Relaxed surfaces of LaNi3In6 (Pmmn)

Miller indices refer to the conventional cell with roughly a = 4.4 Å, b = 7.7 Å, c = 12.0 Å. A slab's termination, or an adsorbate's site, needn't be the most stable one. Unless it was free, the lattice is the bulk crystal's, which may come from another functional.

A (100) slab (24 In, 4 La and 12 Ni atoms), relaxed in RPBE:
40
Lattice="7.7437 0 0 0 12.3919 0 0 0 22.3354" pbc="T T F"
In 4.201 8.019 7.632
In 7.414 8.019 7.632
In 0.37 11.45 7.567
In 3.502 11.45 7.567
In 5.808 3.067 7.681
In 1.936 5.742 7.778
La 1.936 2.191 7.937
Ni 5.808 0.411 8.03
Ni 4.522 5.376 8.043
Ni 7.094 5.376 8.043
In 1.936 9.367 9.816
La 5.808 10.247 9.852
Ni 0.636 7.012 9.981
Ni 3.236 7.012 9.981
In 4.241 1.057 10.086
In 7.375 1.057 10.086
Ni 1.936 12.025 10.101
In 0.292 4.14 10.169
In 3.58 4.14 10.169
In 5.808 6.393 10.156
Ni 5.808 0.367 12.235
In 1.936 5.999 12.179
In 4.164 8.251 12.166
In 7.452 8.251 12.166
In 0.369 11.335 12.249
In 3.503 11.335 12.249
Ni 4.508 5.38 12.354
Ni 7.107 5.38 12.354
La 1.936 2.145 12.483
In 5.808 3.025 12.52
Ni 0.65 7.016 14.293
Ni 3.222 7.016 14.293
Ni 1.936 11.981 14.305
La 5.808 10.201 14.398
In 5.808 6.65 14.557
In 0.33 4.373 14.704
In 3.542 4.373 14.704
In 1.936 9.325 14.655
In 4.242 0.942 14.768
In 7.374 0.942 14.768

A (100) slab with H added as an adsorbate (1 H, 24 In, 4 La and 12 Ni atoms), relaxed in RPBE with the first 20 atoms held:
41
Lattice="7.7437 0 0 0 12.3919 0 0 0 22.3354" pbc="T T F"
In 0.37 11.45 6.317
In 3.502 11.45 6.317
In 5.808 3.067 6.431
In 4.201 8.019 6.382
In 7.414 8.019 6.382
In 1.936 5.742 6.528
La 1.936 2.191 6.687
Ni 5.808 0.411 6.78
Ni 4.522 5.376 6.793
Ni 7.094 5.376 6.793
In 1.936 9.367 8.566
La 5.808 10.247 8.602
Ni 0.636 7.012 8.731
Ni 3.236 7.012 8.731
In 4.241 1.057 8.836
In 7.375 1.057 8.836
In 0.292 4.14 8.919
In 3.58 4.14 8.919
In 5.808 6.393 8.906
Ni 1.936 12.025 8.851
In 1.937 6.005 10.933
In 4.17 8.239 10.935
In 7.447 8.236 10.941
Ni 5.806 0.382 10.975
In 0.357 11.336 10.987
In 3.509 11.339 10.984
Ni 4.506 5.399 11.098
Ni 7.113 5.395 11.098
La 1.934 2.144 11.232
In 5.806 3.034 11.241
Ni 1.936 12.007 13.035
Ni 0.66 6.989 13.105
Ni 3.223 7.001 13.104
La 5.796 10.192 13.144
In 5.812 6.645 13.333
In 0.298 4.319 13.408
In 3.567 4.329 13.407
In 1.935 9.362 13.363
In 4.248 0.933 13.503
In 7.364 0.926 13.502
H 1.943 6.656 14.066

A (100) slab with H added as an adsorbate (1 H, 24 In, 4 La and 12 Ni atoms), relaxed in RPBE with the first 20 atoms held:
41
Lattice="7.7437 0 0 0 12.3919 0 0 0 22.3354" pbc="T T F"
In 0.37 11.45 6.317
In 3.502 11.45 6.317
In 5.808 3.067 6.431
In 4.201 8.019 6.382
In 7.414 8.019 6.382
In 1.936 5.742 6.528
La 1.936 2.191 6.687
Ni 5.808 0.411 6.78
Ni 4.522 5.376 6.793
Ni 7.094 5.376 6.793
In 1.936 9.367 8.566
La 5.808 10.247 8.602
Ni 0.636 7.012 8.731
Ni 3.236 7.012 8.731
In 4.241 1.057 8.836
In 7.375 1.057 8.836
In 0.292 4.14 8.919
In 3.58 4.14 8.919
In 5.808 6.393 8.906
Ni 1.936 12.025 8.851
In 7.439 8.267 10.85
In 4.174 8.236 10.932
Ni 5.831 0.396 10.967
In 1.899 6.065 10.98
In 0.382 11.329 11.002
In 3.55 11.345 11.008
Ni 4.458 5.363 11.084
Ni 7.099 5.406 11.102
La 1.935 2.157 11.232
In 5.84 3.043 11.294
Ni 1.956 12.002 13.036
Ni 3.198 6.999 13.072
Ni 0.475 7.284 13.152
La 5.923 10.068 13.215
In 5.736 6.508 13.277
In 3.54 4.304 13.439
In 0.441 4.533 13.447
In 4.275 0.9 13.488
In 7.378 0.886 13.492
In 2.104 9.374 13.451
H 7.568 8.416 14.027

A (100) slab with H added as an adsorbate (1 H, 24 In, 4 La and 12 Ni atoms), relaxed in RPBE with the first 20 atoms held:
41
Lattice="7.7437 0 0 0 12.3919 0 0 0 22.3354" pbc="T T F"
In 0.37 11.45 6.317
In 3.502 11.45 6.317
In 5.808 3.067 6.431
In 4.201 8.019 6.382
In 7.414 8.019 6.382
In 1.936 5.742 6.528
La 1.936 2.191 6.687
Ni 5.808 0.411 6.78
Ni 4.522 5.376 6.793
Ni 7.094 5.376 6.793
In 1.936 9.367 8.566
La 5.808 10.247 8.602
Ni 0.636 7.012 8.731
Ni 3.236 7.012 8.731
In 4.241 1.057 8.836
In 7.375 1.057 8.836
In 0.292 4.14 8.919
In 3.58 4.14 8.919
In 5.808 6.393 8.906
Ni 1.936 12.025 8.851
In 1.933 6 10.914
In 7.465 8.243 10.914
In 4.203 8.258 10.946
In 0.382 11.331 10.899
Ni 5.797 0.369 11
Ni 4.497 5.392 11.119
Ni 7.109 5.366 11.107
In 3.489 11.343 11.137
La 1.916 2.14 11.192
In 5.756 3.034 11.22
Ni 3.242 6.916 13.036
Ni 0.636 6.979 13.039
La 6.102 10.251 13.221
Ni 1.632 11.777 13.18
In 5.813 6.648 13.32
In 7.242 1.089 13.414
In 3.552 4.298 13.446
In 0.332 4.353 13.441
In 2.025 9.188 13.42
In 4.057 0.84 13.632
H 0.577 11.092 14.135
